Relaxed structures from a DFT study of the hcp Ru(0001) / P-3m1 Pt2Al3(11-20) junction

They can include metastable forms and reference structures, such as a clean host or a free molecule. Learned potentials proposed many of the starting structures, and made any amorphous part.

The stack (30 Al, 20 Pt and 60 Ru atoms), relaxed in r2SCAN under constraints:
110
Lattice="5.3002 0 0 0 14.3213 0 0 0 33" pbc="T T F"
Ru 0 1.584 6.5
Ru 2.65 1.584 6.5
Ru 1.325 3.971 6.5
Ru 3.975 3.971 6.5
Ru 0 6.358 6.5
Ru 2.65 6.358 6.5
Ru 1.325 8.745 6.5
Ru 3.975 8.745 6.5
Ru 0 11.132 6.5
Ru 2.65 11.132 6.5
Ru 1.325 13.519 6.5
Ru 3.975 13.519 6.5
Ru 0 0.007 8.632
Ru 2.65 0.007 8.632
Ru 1.325 2.394 8.632
Ru 3.975 2.394 8.632
Ru 0 4.781 8.632
Ru 2.65 4.781 8.632
Ru 1.325 7.168 8.632
Ru 3.975 7.168 8.632
Ru 0 9.555 8.632
Ru 2.65 9.555 8.632
Ru 1.325 11.941 8.632
Ru 3.975 11.941 8.632
Ru 0.004 1.582 10.787
Ru 2.657 1.583 10.779
Ru 1.327 3.967 10.766
Ru 3.972 3.957 10.769
Ru 2.642 6.347 10.751
Ru 5.293 6.348 10.757
Ru 1.311 8.744 10.759
Ru 3.965 8.739 10.752
Ru 2.649 11.136 10.768
Ru 5.291 11.13 10.764
Ru 1.327 13.521 10.779
Ru 3.975 13.525 10.78
Ru 0.018 0.005 12.934
Ru 2.671 0.003 12.936
Ru 1.35 2.39 12.92
Ru 3.992 2.38 12.942
Ru 2.645 4.782 12.911
Ru 5.294 4.771 12.884
Ru 1.302 7.157 12.882
Ru 3.95 7.162 12.869
Ru 2.644 9.536 12.87
Ru 5.263 9.536 12.883
Ru 1.33 11.927 12.896
Ru 3.981 11.959 12.91
Ru 5.248 6.367 14.948
Ru 1.282 8.752 14.928
Ru 2.699 1.542 15.014
Ru 1.327 4.008 14.97
Ru 4 4.015 15.028
Ru 2.614 6.407 14.984
Ru 3.914 8.708 14.991
Ru 0 11.1 14.965
Ru 2.641 11.077 14.957
Ru 1.358 13.451 15.022
Ru 4.015 13.492 15.036
Ru 0.05 1.59 15.059
Al 1.053 7.432 17.103
Al 0.88 0.377 17.186
Al 4.285 2.564 17.211
Al 2.8 5.102 17.202
Al 4.435 9.933 17.242
Al 2.798 12.412 17.215
Pt 1.75 2.698 17.317
Pt 0.033 5.006 17.316
Pt 1.897 9.93 17.304
Pt 0.057 12.355 17.329
Pt 1.843 6.312 19.306
Al 4.375 6.274 19.304
Pt 0.085 8.67 19.284
Al 2.851 8.717 19.318
Al 0.955 11.082 19.327
Pt 0.009 1.531 19.379
Al 2.788 1.552 19.37
Al 0.955 3.919 19.378
Pt 1.821 13.49 19.365
Al 4.342 13.459 19.377
Al 2.814 5.145 21.426
Al 0.946 7.503 21.426
Pt 1.854 9.888 21.445
Al 4.383 9.856 21.411
Al 2.815 12.285 21.448
Al 0.934 0.34 21.461
Pt 1.833 2.737 21.47
Al 4.352 2.724 21.455
Pt 0.034 5.122 21.459
Pt 0.039 12.26 21.455
Pt 0.046 1.535 23.542
Al 2.817 1.549 23.542
Al 0.941 3.923 23.542
Pt 1.835 6.311 23.542
Al 4.364 6.296 23.542
Pt 0.046 8.695 23.542
Al 2.817 8.71 23.542
Al 0.941 11.084 23.542
Pt 1.835 13.472 23.542
Al 4.364 13.457 23.542
Al 0.941 0.343 25.647
Pt 1.835 2.731 25.647
Al 4.364 2.716 25.647
Pt 0.046 5.115 25.647
Al 2.817 5.13 25.647
Al 0.941 7.503 25.647
Pt 1.835 9.891 25.647
Al 4.364 9.877 25.647
Pt 0.046 12.276 25.647
Al 2.817 12.29 25.647

The stack (30 Al, 20 Pt and 60 Ru atoms), relaxed in r2SCAN under constraints:
110
Lattice="5.3002 0 0 0 14.3213 0 0 0 33" pbc="T T F"
Ru 0 1.584 6.5
Ru 2.65 1.584 6.5
Ru 1.325 3.971 6.5
Ru 3.975 3.971 6.5
Ru 0 6.358 6.5
Ru 2.65 6.358 6.5
Ru 1.325 8.745 6.5
Ru 3.975 8.745 6.5
Ru 0 11.132 6.5
Ru 2.65 11.132 6.5
Ru 1.325 13.519 6.5
Ru 3.975 13.519 6.5
Ru 0 0.007 8.632
Ru 2.65 0.007 8.632
Ru 1.325 2.394 8.632
Ru 3.975 2.394 8.632
Ru 0 4.781 8.632
Ru 2.65 4.781 8.632
Ru 1.325 7.168 8.632
Ru 3.975 7.168 8.632
Ru 0 9.555 8.632
Ru 2.65 9.555 8.632
Ru 1.325 11.941 8.632
Ru 3.975 11.941 8.632
Ru 2.651 1.583 10.783
Ru 5.299 1.588 10.773
Ru 1.31 3.961 10.775
Ru 3.962 3.97 10.777
Ru 2.636 6.349 10.765
Ru 5.282 6.35 10.774
Ru 1.321 8.735 10.76
Ru 3.961 8.731 10.755
Ru 0.006 11.131 10.761
Ru 2.651 11.125 10.757
Ru 1.334 13.521 10.767
Ru 3.981 13.515 10.768
Ru 1.323 2.373 12.929
Ru 3.967 2.403 12.92
Ru 2.61 4.776 12.917
Ru 5.26 4.783 12.926
Ru 3.931 7.146 12.907
Ru 1.302 7.15 12.891
Ru 5.299 9.534 12.862
Ru 2.64 9.565 12.892
Ru 1.36 11.935 12.89
Ru 3.995 11.927 12.877
Ru 0.021 14.307 12.895
Ru 2.683 14.319 12.906
Ru 3.963 8.777 14.936
Ru 0.036 11.102 14.933
Ru 0.016 1.523 14.954
Ru 1.275 3.953 15.026
Ru 3.911 4.001 14.997
Ru 2.574 6.328 15.021
Ru 5.238 6.389 15.005
Ru 1.306 8.75 14.951
Ru 2.698 11.119 15.009
Ru 1.387 13.491 14.963
Ru 4.039 13.461 14.997
Ru 2.655 1.552 15.091
Al 0.104 12.4 17.121
Al 3.59 0.306 17.228
Al 2.097 2.914 17.24
Al 0.206 5.091 17.151
Al 3.657 7.45 17.196
Al 1.99 9.911 17.242
Pt 1.074 0.484 17.326
Pt 4.626 2.743 17.306
Pt 1.097 7.476 17.308
Pt 4.527 9.951 17.292
Pt 4.61 6.33 19.333
Al 0.177 8.738 19.303
Al 3.565 11.11 19.327
Pt 1.031 11.15 19.298
Al 2.035 13.539 19.333
Pt 4.572 13.51 19.335
Al 0.16 1.585 19.386
Al 3.625 3.947 19.355
Pt 1.096 3.976 19.365
Al 2.085 6.372 19.357
Al 3.597 0.365 21.439
Al 3.605 7.531 21.434
Pt 1.078 7.558 21.448
Pt 4.563 9.928 21.441
Al 2.035 9.96 21.418
Al 0.172 12.314 21.44
Pt 1.075 0.384 21.463
Al 2.056 2.783 21.451
Pt 4.576 2.773 21.468
Al 0.176 5.167 21.456
Al 0.173 1.58 23.543
Pt 1.067 3.968 23.543
Al 3.596 3.953 23.543
Al 2.05 6.367 23.543
Pt 4.578 6.352 23.543
Al 0.173 8.74 23.543
Pt 1.067 11.129 23.543
Al 3.596 11.114 23.543
Al 2.05 13.527 23.543
Pt 4.578 13.513 23.543
Pt 1.067 0.388 25.648
Al 3.596 0.373 25.648
Al 2.05 2.786 25.648
Pt 4.578 2.772 25.648
Al 0.173 5.16 25.648
Pt 1.067 7.548 25.648
Al 3.596 7.534 25.648
Al 2.05 9.947 25.648
Pt 4.578 9.932 25.648
Al 0.173 12.321 25.648

The stack (30 Al, 20 Pt and 60 Ru atoms), relaxed in r2SCAN under constraints:
110
Lattice="5.3002 0 0 0 14.3213 0 0 0 33" pbc="T T F"
Ru 0 1.584 6.5
Ru 2.65 1.584 6.5
Ru 1.325 3.971 6.5
Ru 3.975 3.971 6.5
Ru 0 6.358 6.5
Ru 2.65 6.358 6.5
Ru 1.325 8.745 6.5
Ru 3.975 8.745 6.5
Ru 0 11.132 6.5
Ru 2.65 11.132 6.5
Ru 1.325 13.519 6.5
Ru 3.975 13.519 6.5
Ru 0 0.007 8.632
Ru 2.65 0.007 8.632
Ru 1.325 2.394 8.632
Ru 3.975 2.394 8.632
Ru 0 4.781 8.632
Ru 2.65 4.781 8.632
Ru 1.325 7.168 8.632
Ru 3.975 7.168 8.632
Ru 0 9.555 8.632
Ru 2.65 9.555 8.632
Ru 1.325 11.941 8.632
Ru 3.975 11.941 8.632
Ru 3.966 13.511 10.746
Ru 0.004 1.586 10.768
Ru 2.646 1.582 10.763
Ru 1.328 3.976 10.775
Ru 3.979 3.971 10.775
Ru 0.008 6.354 10.773
Ru 2.653 6.355 10.789
Ru 1.32 8.734 10.763
Ru 3.97 8.748 10.769
Ru 2.646 11.121 10.76
Ru 5.287 11.123 10.77
Ru 1.318 13.511 10.751
Ru 1.34 2.413 12.907
Ru 3.992 2.377 12.89
Ru 0.022 4.774 12.926
Ru 2.668 4.772 12.93
Ru 1.335 7.155 12.933
Ru 3.998 7.167 12.901
Ru 2.626 9.547 12.915
Ru 5.282 9.549 12.912
Ru 1.316 11.924 12.87
Ru 3.941 11.921 12.906
Ru 0.001 14.309 12.865
Ru 2.636 14.316 12.865
Ru 3.955 13.554 14.916
Ru 0.006 1.522 14.959
Ru 2.668 1.557 14.962
Ru 1.366 3.944 15.026
Ru 4.013 3.903 15.014
Ru 0.031 6.306 15.004
Ru 2.704 6.368 15.043
Ru 1.309 8.76 15.029
Ru 3.935 8.761 14.962
Ru 2.583 11.1 15.009
Ru 5.264 11.179 14.999
Ru 1.302 13.488 14.957
Al 1.628 7.29 17.141
Al 5.236 9.829 17.122
Al 3.617 12.24 17.118
Al 1.74 0.451 17.198
Al 0.123 2.9 17.214
Al 3.554 5.17 17.168
Pt 4.47 0.451 17.32
Pt 2.676 2.86 17.329
Pt 4.386 7.502 17.318
Pt 1.024 12.136 17.336
Al 3.551 1.616 19.343
Al 3.744 8.755 19.339
Pt 4.494 11.127 19.334
Pt 2.715 13.53 19.32
Al 1.688 3.987 19.375
Pt 4.455 4.014 19.362
Al 0.14 6.375 19.391
Pt 2.65 6.411 19.353
Al 0.15 13.631 19.357
Al 1.766 11.177 19.511
Al 1.721 0.374 21.446
Pt 2.71 9.929 21.432
Pt 4.487 0.416 21.462
Al 0.158 2.816 21.453
Pt 2.683 2.781 21.471
Al 3.564 5.183 21.461
Al 1.713 7.541 21.458
Pt 4.49 7.568 21.483
Al 0.176 9.958 21.483
Al 3.649 12.341 21.456
Al 3.595 1.595 23.558
Al 1.718 3.968 23.558
Pt 4.489 3.983 23.558
Al 0.172 6.382 23.558
Pt 2.7 6.367 23.558
Al 3.595 8.756 23.558
Al 1.718 11.129 23.558
Pt 4.489 11.144 23.558
Al 0.172 13.543 23.558
Pt 2.7 13.528 23.558
Al 1.718 0.388 25.664
Pt 4.489 0.403 25.664
Al 0.172 2.802 25.664
Pt 2.7 2.787 25.664
Al 3.595 5.175 25.664
Al 1.718 7.549 25.664
Pt 4.489 7.563 25.664
Pt 2.7 9.948 25.664
Al 0.172 9.962 25.664
Al 3.595 12.336 25.664

The stack (30 Al, 20 Pt and 60 Ru atoms), relaxed in r2SCAN under constraints:
110
Lattice="5.3002 0 0 0 14.3213 0 0 0 33" pbc="T T F"
Ru 0 1.584 6.5
Ru 2.65 1.584 6.5
Ru 1.325 3.971 6.5
Ru 3.975 3.971 6.5
Ru 0 6.358 6.5
Ru 2.65 6.358 6.5
Ru 1.325 8.745 6.5
Ru 3.975 8.745 6.5
Ru 0 11.132 6.5
Ru 2.65 11.132 6.5
Ru 1.325 13.519 6.5
Ru 3.975 13.519 6.5
Ru 0 0.007 8.632
Ru 2.65 0.007 8.632
Ru 1.325 2.394 8.632
Ru 3.975 2.394 8.632
Ru 0 4.781 8.632
Ru 2.65 4.781 8.632
Ru 1.325 7.168 8.632
Ru 3.975 7.168 8.632
Ru 0 9.555 8.632
Ru 2.65 9.555 8.632
Ru 1.325 11.941 8.632
Ru 3.975 11.941 8.632
Ru 2.636 1.584 10.764
Ru 5.29 1.58 10.757
Ru 1.318 3.968 10.763
Ru 3.966 3.973 10.772
Ru 2.652 6.364 10.782
Ru 5.298 6.358 10.776
Ru 1.333 8.74 10.779
Ru 3.978 8.738 10.768
Ru 0.003 11.126 10.765
Ru 2.658 11.126 10.756
Ru 1.32 13.516 10.763
Ru 3.97 13.513 10.755
Ru 5.281 0.009 12.887
Ru 1.284 2.375 12.897
Ru 3.959 2.374 12.879
Ru 2.647 4.788 12.921
Ru 5.298 4.777 12.891
Ru 1.338 7.16 12.933
Ru 3.985 7.161 12.941
Ru 2.677 9.544 12.925
Ru 0.006 9.555 12.895
Ru 1.335 11.936 12.877
Ru 3.991 11.946 12.891
Ru 2.633 14.316 12.892
Ru 2.585 1.568 14.945
Ru 2.665 11.162 14.947
Ru 5.216 1.555 15.01
Ru 1.314 3.942 14.958
Ru 3.952 3.934 14.965
Ru 2.671 6.31 15.034
Ru 5.298 6.292 15.04
Ru 4.027 8.718 15
Ru 1.355 8.779 15
Ru 0.039 11.166 15.014
Ru 1.279 13.511 14.964
Ru 3.957 13.547 14.991
Al 2.512 0.167 17.11
Al 1.068 7.469 17.088
Al 2.707 9.661 17.086
Al 4.219 5.208 17.236
Al 4.251 12.163 17.206
Al 0.623 2.68 17.253
Pt 3.385 2.659 17.303
Pt 5.227 9.713 17.31
Pt 1.539 12.074 17.33
Pt 1.539 5.102 17.367
Pt 1.559 1.405 19.294
Al 4.316 1.44 19.327
Al 2.47 3.813 19.344
Al 4.265 8.596 19.341
Pt 3.312 13.346 19.326
Al 0.537 13.351 19.323
Pt 3.313 6.202 19.42
Pt 1.581 8.562 19.354
Al 2.233 10.99 19.433
Al 0.521 6.133 19.486
Al 2.42 0.224 21.44
Al 0.548 2.572 21.427
Al 4.276 12.181 21.433
Pt 3.32 2.602 21.466
Pt 1.503 4.967 21.499
Al 4.267 5.001 21.477
Al 2.398 7.391 21.471
Al 0.522 9.74 21.477
Pt 3.305 9.79 21.469
Pt 1.488 12.176 21.502
Pt 1.507 1.413 23.563
Al 4.278 1.428 23.563
Al 2.401 3.802 23.563
Al 0.525 6.175 23.563
Pt 3.296 6.19 23.563
Pt 1.507 8.574 23.563
Al 4.278 8.589 23.563
Al 2.401 10.962 23.563
Al 0.525 13.336 23.563
Pt 3.296 13.35 23.563
Al 2.401 0.221 25.669
Al 0.525 2.595 25.669
Pt 3.296 2.609 25.669
Pt 1.507 4.994 25.669
Al 4.278 5.008 25.669
Al 2.401 7.382 25.669
Al 0.525 9.755 25.669
Pt 3.296 9.77 25.669
Pt 1.507 12.154 25.669
Al 4.278 12.169 25.669

One of the parted halves (60 Ru atoms), relaxed in r2SCAN with the first 24 atoms held:
60
Lattice="5.3002 0 0 0 14.3213 0 0 0 33" pbc="T T F"
Ru 0 1.584 6.5
Ru 2.65 1.584 6.5
Ru 1.325 3.971 6.5
Ru 3.975 3.971 6.5
Ru 0 6.358 6.5
Ru 2.65 6.358 6.5
Ru 1.325 8.745 6.5
Ru 3.975 8.745 6.5
Ru 0 11.132 6.5
Ru 2.65 11.132 6.5
Ru 1.325 13.519 6.5
Ru 3.975 13.519 6.5
Ru 0 0.007 8.632
Ru 2.65 0.007 8.632
Ru 1.325 2.394 8.632
Ru 3.975 2.394 8.632
Ru 0 4.781 8.632
Ru 2.65 4.781 8.632
Ru 1.325 7.168 8.632
Ru 3.975 7.168 8.632
Ru 0 9.555 8.632
Ru 2.65 9.555 8.632
Ru 1.325 11.941 8.632
Ru 3.975 11.941 8.632
Ru 2.647 1.583 10.764
Ru 5.297 1.583 10.764
Ru 1.321 3.97 10.764
Ru 3.972 3.97 10.764
Ru 2.646 6.357 10.764
Ru 5.297 6.357 10.764
Ru 1.322 8.743 10.764
Ru 3.972 8.744 10.764
Ru 2.647 11.131 10.764
Ru 5.297 11.131 10.764
Ru 1.322 13.517 10.764
Ru 3.972 13.518 10.764
Ru 0 0.004 12.913
Ru 2.65 0.003 12.913
Ru 1.325 2.391 12.912
Ru 3.975 2.39 12.913
Ru 0 4.778 12.913
Ru 2.65 4.778 12.913
Ru 1.325 7.164 12.913
Ru 3.975 7.164 12.912
Ru 0 9.551 12.914
Ru 2.651 9.551 12.913
Ru 1.326 11.937 12.913
Ru 3.976 11.938 12.913
Ru 2.648 1.568 14.964
Ru 5.298 1.57 14.965
Ru 1.323 3.956 14.965
Ru 3.972 3.955 14.964
Ru 2.648 6.342 14.965
Ru 5.298 6.343 14.965
Ru 1.324 8.729 14.965
Ru 3.974 8.729 14.965
Ru 2.649 11.116 14.965
Ru 5.299 11.116 14.965
Ru 1.324 13.502 14.964
Ru 3.973 13.504 14.965

One of the parted halves (30 Al and 20 Pt atoms), relaxed in r2SCAN with the first 20 atoms held:
50
Lattice="5.3002 0 0 0 14.3213 0 0 0 33" pbc="T T F"
Pt 0.046 1.535 23.542
Al 2.817 1.549 23.542
Al 0.941 3.923 23.542
Pt 1.835 6.311 23.542
Al 4.364 6.296 23.542
Pt 0.046 8.695 23.542
Al 2.817 8.71 23.542
Al 0.941 11.084 23.542
Pt 1.835 13.472 23.542
Al 4.364 13.457 23.542
Al 0.941 0.343 25.647
Pt 1.835 2.731 25.647
Al 4.364 2.716 25.647
Pt 0.046 5.115 25.647
Al 2.817 5.13 25.647
Al 0.941 7.503 25.647
Pt 1.835 9.891 25.647
Al 4.364 9.877 25.647
Pt 0.046 12.276 25.647
Al 2.817 12.29 25.647
Al 0.942 0.341 17.221
Al 0.94 7.503 17.221
Pt 1.809 2.713 17.323
Al 4.369 2.791 17.28
Pt 0.075 5.13 17.324
Al 2.816 5.051 17.282
Pt 1.808 9.874 17.324
Al 4.367 9.952 17.281
Al 2.815 12.213 17.282
Pt 0.074 12.291 17.324
Al 2.813 1.547 19.31
Al 0.942 3.922 19.339
Al 4.371 6.298 19.31
Al 2.811 8.708 19.311
Al 0.941 11.083 19.339
Al 4.371 13.458 19.31
Pt 0.027 1.521 19.392
Pt 1.857 6.324 19.391
Pt 0.025 8.681 19.392
Pt 1.856 13.485 19.391
Pt 1.846 2.739 21.447
Al 4.357 2.711 21.445
Pt 0.037 5.106 21.446
Al 2.826 5.134 21.446
Pt 1.845 9.9 21.446
Al 4.356 9.872 21.446
Pt 0.036 12.267 21.447
Al 2.825 12.295 21.446
Al 0.941 0.342 21.457
Al 0.941 7.503 21.456
